Relaxed surfaces of Ba3RuNb4FO14 (P4bm)

Miller indices refer to the conventional cell with roughly a = 12.6 Å, c = 4.0 Å. A slab's termination, or an adsorbate's site, needn't be the most stable one. Unless it was free, the lattice is the bulk crystal's, which may come from another functional.

A (001) slab (18 Ba, 6 F, 24 Nb, 84 O and 6 Ru atoms), relaxed in r2SCAN with the first 46 atoms held:
138
Lattice="12.577 0 0 0 12.577 0 0 0 25.9801" pbc="T T F"
O 9.071 2.782 11.945
O 2.782 3.506 11.945
O 9.795 9.071 11.945
O 3.506 9.795 11.945
Ru 6.288 0 11.957
O 4.325 0.053 11.966
O 1.786 0.81 11.951
O 11.767 1.786 11.951
O 6.236 1.964 11.966
O 12.524 4.325 11.966
O 5.478 4.503 11.951
O 8.074 5.478 11.951
O 10.613 6.236 11.966
Ru 0 6.288 11.957
O 1.964 6.341 11.966
O 4.503 7.099 11.951
O 7.099 8.074 11.951
O 0.053 8.252 11.966
O 6.341 10.613 11.966
O 0.81 10.791 11.951
O 10.791 11.767 11.951
O 8.252 12.524 11.966
Nb 9.854 0.923 12.072
Nb 0.923 2.723 12.072
Nb 7.211 3.565 12.072
Nb 3.565 5.366 12.072
Nb 9.012 7.211 12.072
Nb 5.366 9.012 12.072
Nb 11.654 9.854 12.072
Nb 2.723 11.654 12.072
Ba 0 0 14.036
F 6.288 0 13.98
O 9.997 1.047 13.966
Ba 4.136 2.153 14.032
O 1.047 2.58 13.966
O 7.335 3.709 13.966
Ba 10.424 4.136 14.032
O 3.709 5.242 13.966
F 0 6.288 13.98
Ba 6.288 6.288 14.036
O 8.868 7.335 13.966
Ba 2.153 8.441 14.032
O 5.242 8.868 13.966
O 11.53 9.997 13.966
Ba 8.441 10.424 14.032
O 2.58 11.53 13.966
Ru 6.288 0 7.604
Ru 0 6.288 7.605
O 8.262 0.053 7.698
O 6.342 1.973 7.698
O 0.053 4.316 7.699
O 1.973 6.235 7.699
O 10.604 6.342 7.699
O 12.524 8.261 7.699
O 6.235 10.604 7.698
O 4.315 12.524 7.698
O 8.992 2.703 7.786
O 2.703 3.586 7.786
O 9.874 8.991 7.786
O 3.585 9.874 7.786
O 1.784 0.869 7.853
O 11.708 1.784 7.852
O 5.419 4.504 7.853
O 8.072 5.419 7.852
O 4.504 7.158 7.852
O 7.158 8.073 7.853
O 0.869 10.793 7.852
O 10.793 11.707 7.853
Nb 9.901 0.951 8.063
Nb 0.951 2.676 8.063
Nb 7.24 3.612 8.063
Nb 3.612 5.338 8.063
Nb 8.965 7.239 8.063
Nb 5.337 8.965 8.063
Nb 11.626 9.901 8.063
Nb 2.676 11.626 8.063
Ba 4.298 1.99 9.758
Ba 10.586 4.298 9.759
Ba 1.99 8.279 9.759
Ba 8.279 10.587 9.758
F 6.288 0 9.917
O 9.938 0.952 9.882
O 0.951 2.639 9.882
O 7.24 3.65 9.882
O 3.65 5.338 9.882
F 0 6.288 9.917
O 8.927 7.239 9.882
O 5.337 8.927 9.882
O 11.626 9.938 9.882
O 2.639 11.625 9.882
Ba 0 0 9.986
Ba 6.288 6.288 9.986
O 1.764 0.787 16.005
O 11.79 1.764 16.006
O 9.129 2.841 16.002
O 2.841 3.447 16.002
O 5.501 4.524 16.005
O 8.053 5.501 16.006
O 4.524 7.076 16.006
O 7.076 8.053 16.005
O 9.736 9.129 16.002
O 3.448 9.736 16.002
O 0.787 10.813 16.006
O 10.813 11.79 16.005
Ru 6.288 0 16.069
O 4.3 0.065 16.069
O 6.223 1.988 16.069
O 12.512 4.3 16.069
O 10.589 6.223 16.069
Ru 0 6.288 16.069
O 1.988 6.354 16.069
O 0.065 8.277 16.069
O 6.354 10.589 16.069
O 8.277 12.512 16.069
Nb 9.881 0.945 16.194
Nb 0.946 2.696 16.194
Nb 7.234 3.592 16.194
Nb 3.593 5.343 16.194
Nb 8.984 7.234 16.194
Nb 5.343 8.985 16.194
Nb 11.631 9.881 16.194
Nb 2.696 11.632 16.194
Ba 4.169 2.119 17.827
Ba 10.458 4.17 17.826
Ba 2.119 8.407 17.826
Ba 8.408 10.458 17.827
O 10.107 1.105 18.006
O 1.106 2.47 18.006
O 7.393 3.819 18.006
O 3.819 5.183 18.006
O 8.758 7.394 18.006
O 5.184 8.758 18.006
O 11.471 10.107 18.006
O 2.47 11.472 18.006
Ba 0 0 18.122
F 6.288 0 18.056
F 0 6.288 18.056
Ba 6.288 6.288 18.122

A (110) slab (12 Ba, 4 F, 16 Nb, 56 O and 4 Ru atoms, net moment 0.6 μB), relaxed in r2SCAN with the first 54 atoms held:
92
Lattice="4.0446 0 0 0 17.7865 0 0 0 33.5865" pbc="T T F"
O 2.007 0.512 12.347
Ru 2.019 4.447 12.347
F 4.042 4.447 12.347
O 2.007 8.382 12.347
Ba 0.05 10.296 12.347
Ru 2.019 13.34 12.347
F 4.042 13.34 12.347
Ba 0.05 16.384 12.347
O 2.028 11.914 13.698
O 2.028 14.766 13.698
O 2.028 3.096 13.773
O 2.028 5.798 13.773
O 4.028 1.084 14.229
Nb 2.134 1.273 14.215
Nb 2.134 7.62 14.215
O 4.028 7.809 14.229
O 2.013 9.583 14.958
O 2.013 17.097 14.958
Ba 0.05 4.447 15.391
Nb 2.134 11.471 15.52
Nb 2.134 15.208 15.52
O 4.028 11.458 15.709
O 4.028 15.222 15.709
O 2.013 1.835 16.103
O 2.013 7.058 16.103
O 2.007 13.34 16.282
Ba 0.053 0 16.793
Ba 0.053 8.893 16.793
O 2.007 4.447 17.305
O 2.013 10.729 17.483
O 2.013 15.951 17.483
O 4.028 2.564 17.877
O 4.028 6.329 17.877
Nb 2.134 2.578 18.066
Nb 2.134 6.315 18.066
Ba 0.05 13.34 18.196
O 2.013 0.69 18.629
O 2.013 8.203 18.629
O 4.028 9.977 19.358
Nb 2.134 10.166 19.371
Nb 2.134 16.513 19.371
O 4.028 16.703 19.358
O 2.028 11.989 19.814
O 2.028 14.691 19.814
O 2.028 3.021 19.889
O 2.028 5.873 19.889
Ba 0.05 1.403 21.24
Ru 2.019 4.447 21.24
F 4.042 4.447 21.24
Ba 0.05 7.491 21.24
O 2.007 9.405 21.24
Ru 2.019 13.34 21.24
F 4.042 13.34 21.24
O 2.007 17.275 21.24
O 1.997 16.082 7.8
Ba 4.031 17.535 7.872
O 1.999 13.071 8.349
O 2.022 1.158 8.728
O 2.015 6.666 8.752
O 4.042 11.294 9.072
Nb 2.153 14.77 9.103
O 4.019 15.119 9.231
Nb 2.22 11.331 9.283
Ba 0.015 5.133 9.527
O 1.959 9.479 9.498
Nb 2.1 7.698 10.29
O 4.012 7.734 10.423
O 4.038 0.855 10.517
Nb 1.875 1.385 10.548
O 1.963 3.197 10.727
O 2.058 11.798 11.04
O 1.984 14.966 11.019
O 2.015 5.841 11.072
O 2.058 2.905 22.547
O 2.015 14.734 22.514
O 1.984 6.073 22.568
O 1.963 12.09 22.859
Nb 1.875 10.278 23.038
O 4.038 9.749 23.07
O 4.012 16.627 23.164
Nb 2.1 16.592 23.297
O 1.959 0.585 24.089
Ba 0.015 14.027 24.059
Nb 2.22 2.438 24.303
O 4.019 6.226 24.356
O 4.042 2.401 24.515
Nb 2.153 5.877 24.484
O 2.015 15.559 24.835
O 2.022 10.052 24.859
O 1.999 4.178 25.237
Ba 4.031 8.641 25.715
O 1.997 7.189 25.787

A (111) slab (18 Ba, 6 F, 24 Nb, 84 O and 6 Ru atoms), relaxed in r2SCAN with the first 52 atoms held:
138
Lattice="13.2113 0 0 1.2382 13.1532 0 0 0 26.8451" pbc="T T F"
O 8.021 1.288 11.358
Ba 2.684 0.547 11.629
F 11.974 4.887 11.582
Ba 8.021 9.198 11.629
F 5.987 11.463 11.582
O 2.723 8.492 11.782
O 10.586 0.092 11.862
O 7.07 3.954 11.862
Nb 4.455 7.541 12.213
Nb 1.939 10.305 12.213
O 2.297 3.557 12.348
O 6.141 6.523 12.336
O 10.982 8.531 12.348
O 14.295 12.08 12.336
Nb 12.198 0.799 12.753
O 11.302 2.448 12.84
O 9.483 4.446 12.84
Nb 7.926 5.493 12.753
Ba 0.796 6.737 12.89
O 5.416 9.015 12.871
O 3.496 11.124 12.871
O 5.75 1.766 12.961
O 9.522 12.136 12.961
O 0.796 1.417 13.411
Ru 11.355 4.323 13.422
O 8.71 7.237 13.411
Ru 5.369 10.9 13.422
Ba 4.732 4.308 13.473
Ba 11.957 10.884 13.473
O 3.757 6.888 13.859
O 1.223 9.671 13.859
O 13.222 4.195 14.021
O 11.403 6.194 14.021
O 7.235 10.671 13.99
O 5.315 12.78 13.99
Ba 8.671 1.88 14.051
Nb 1.502 3.089 14.3
Nb 10.441 7.783 14.3
O 11.737 0.123 14.472
O 3.361 2.126 14.498
O 7.209 5.097 14.472
O 9.657 9.723 14.498
Nb 4.973 1.041 14.841
Nb 8.727 11.431 14.841
O 6.783 0.161 15.04
O 2.432 4.696 14.972
O 12.128 8.558 14.972
F 10.736 3.76 15.263
Ba 6.782 8.07 15.311
F 4.749 10.336 15.263
Ba 2.684 12.573 15.311
O 1.485 7.365 15.464
O 5.748 7.429 7.512
O 1.948 11.604 7.512
F 7.329 12.685 7.895
O 0.09 0.961 8.033
O 8.19 6.576 8.033
O 3.793 9.466 8.051
Ba 4.517 1.901 8.202
Ba 9.541 10.895 8.202
Nb 5.533 8.802 8.569
Nb 3.295 11.261 8.569
O 3.66 4.475 8.806
O 12.023 9.802 8.806
O 6.938 10.059 8.761
O 4.679 12.541 8.761
O 12.395 3.55 8.889
O 10.682 5.431 8.889
Nb 0.362 2.148 9.286
Nb 9.397 6.736 9.286
O 6.7 2.844 9.36
Ru 12.549 5.41 9.441
Ba 1.869 7.714 9.39
O 10.684 12.981 9.36
Ba 6.063 5.402 9.489
Ba 13.171 12.107 9.489
O 2.215 2.369 9.632
O 9.791 8.56 9.632
Ru 6.576 11.999 9.618
O 1.18 5.18 10.067
O 12.492 7.266 10.067
O 5.207 8.037 10.216
O 2.503 11.007 10.216
O 5.24 0.674 10.369
Ba 9.916 3.013 10.425
O 8.387 11.73 10.369
Nb 2.902 4.252 10.495
Nb 11.73 9.067 10.495
O 12.944 1.241 10.786
O 8.436 6.194 10.786
O 4.547 3.244 10.95
O 10.881 10.8 10.95
Nb 6.256 2.178 11.098
Nb 9.979 12.601 11.098
O 3.588 5.949 11.182
O 13.483 9.591 11.182
O 5.841 2.715 15.505
O 10.475 12.138 15.505
Nb 3.201 6.385 15.994
Nb 13.882 9.165 15.994
O 1.15 2.274 16.087
O 4.839 5.26 16.129
O 9.597 7.508 16.087
O 12.915 10.901 16.129
Nb 6.57 4.228 16.546
Nb 12.05 12.722 16.546
O 10.168 1.373 16.551
O 8.306 3.418 16.551
O 4.17 7.92 16.614
O 2.289 9.986 16.614
O 4.191 0.671 16.697
Ba 12.941 5.767 16.735
O 8.286 10.686 16.697
O 12.667 0.129 17.245
Ru 10.219 3.289 17.151
O 7.303 6.023 17.245
Ru 4.056 9.705 17.365
O 2.357 5.712 17.459
O 13.132 8.388 17.459
Nb 13.261 1.891 17.605
Nb 9.112 6.449 17.605
O 12.133 3.326 17.743
O 10.435 5.191 17.743
Ba 3.411 3.327 17.828
Ba 10.857 9.661 17.828
Ba 7.901 1.18 18.058
O 6.034 3.452 18.09
O 5.935 9.442 18.112
O 3.971 11.601 18.112
O 11.228 12.26 18.09
Nb 7.419 10.557 18.355
Nb 5.219 12.973 18.355
O 7.009 12.393 18.788
O 1.235 2.082 18.884
O 9.414 7.611 18.884
F 9.634 2.757 18.958
O 3.645 1.106 19.479
O 8.668 10.101 19.479

A (100) slab (12 Ba, 4 F, 16 Nb, 56 O and 4 Ru atoms, net moment 2 μB), relaxed in r2SCAN with the first 36 atoms held:
92
Lattice="8.0892 0 0 0 12.577 0 0 0 28.377" pbc="T T F"
O 2.028 10.613 12.35
O 6.072 10.613 12.35
Ru 2.019 0 12.403
F 4.042 0 12.403
Ru 6.063 0 12.403
F 8.086 0 12.403
Ba 0.053 6.288 12.403
Ba 4.098 6.288 12.403
O 2.028 1.964 12.456
O 6.072 1.964 12.456
O 2.013 4.503 13.213
O 6.058 4.503 13.213
Nb 2.134 9.012 13.326
Nb 6.179 9.012 13.326
O 4.028 8.868 13.45
O 8.073 8.868 13.45
O 2.013 7.099 14.188
O 6.058 7.099 14.188
O 2.028 0.053 14.366
O 6.072 0.053 14.366
Ba 0.05 2.153 14.555
Ba 4.094 2.153 14.555
O 4.028 5.242 14.983
O 8.073 5.242 14.983
Nb 2.134 5.366 15.126
Nb 6.179 5.366 15.126
O 2.007 9.795 15.185
O 6.051 9.795 15.185
O 2.007 3.506 15.909
O 6.051 3.506 15.909
Nb 2.134 11.654 15.968
Nb 6.179 11.654 15.968
O 4.028 11.53 16.111
O 8.073 11.53 16.111
Ba 0.05 8.441 16.539
Ba 4.094 8.441 16.539
O 1.305 0.683 7.604
O 6.748 0.656 7.598
O 2.05 6.32 8.082
O 6.067 6.319 8.083
O 4.034 1.084 8.442
Ba 0.027 4.73 8.644
Ba 4.068 4.751 8.693
Nb 2.212 1.084 9.003
Nb 5.857 1.077 8.999
O 2.05 9.182 9.091
O 6.069 9.18 9.098
O 1.868 2.873 9.537
O 6.208 2.872 9.522
Nb 2.044 7.425 9.555
Nb 6.094 7.422 9.557
O 0.01 7.273 9.821
O 4.055 7.277 9.832
Ba 0.021 10.372 10.325
O 1.955 12.374 10.361
O 6.121 12.374 10.363
Ba 4.065 10.249 10.466
O 2.034 5.388 10.614
O 6.058 5.383 10.615
O 4.037 3.623 11.296
O 8.087 3.69 11.412
Nb 2.111 3.637 11.511
Nb 6.179 3.632 11.502
O 2.038 8.045 11.64
O 6.057 8.035 11.65
O 2.034 6.448 16.685
O 6.051 6.468 16.796
O 2.044 0.695 16.969
O 5.997 0.594 17.064
O 8.074 2.373 17.512
O 4.02 2.593 17.682
Nb 2.132 2.658 17.839
O 6.166 10.299 17.84
Nb 6.225 2.754 17.886
O 1.967 10.533 17.877
O 6.395 4.427 18.63
O 1.732 4.359 18.667
Ru 6.037 6.274 18.726
F 8.075 6.869 18.69
Ru 2.116 6.126 18.783
Ba 0.007 0.174 18.919
F 4.123 5.673 19.011
Ba 4.114 0.162 19.118
O 2.644 8.002 19.071
O 1.992 1.676 19.392
O 6.131 1.753 19.421
Nb 1.943 9.674 19.514
O 5.518 8.022 19.575
Nb 6.32 9.698 19.591
O 0.106 9.71 20.012
O 2.882 10.72 20.56
O 5.662 11.022 20.55
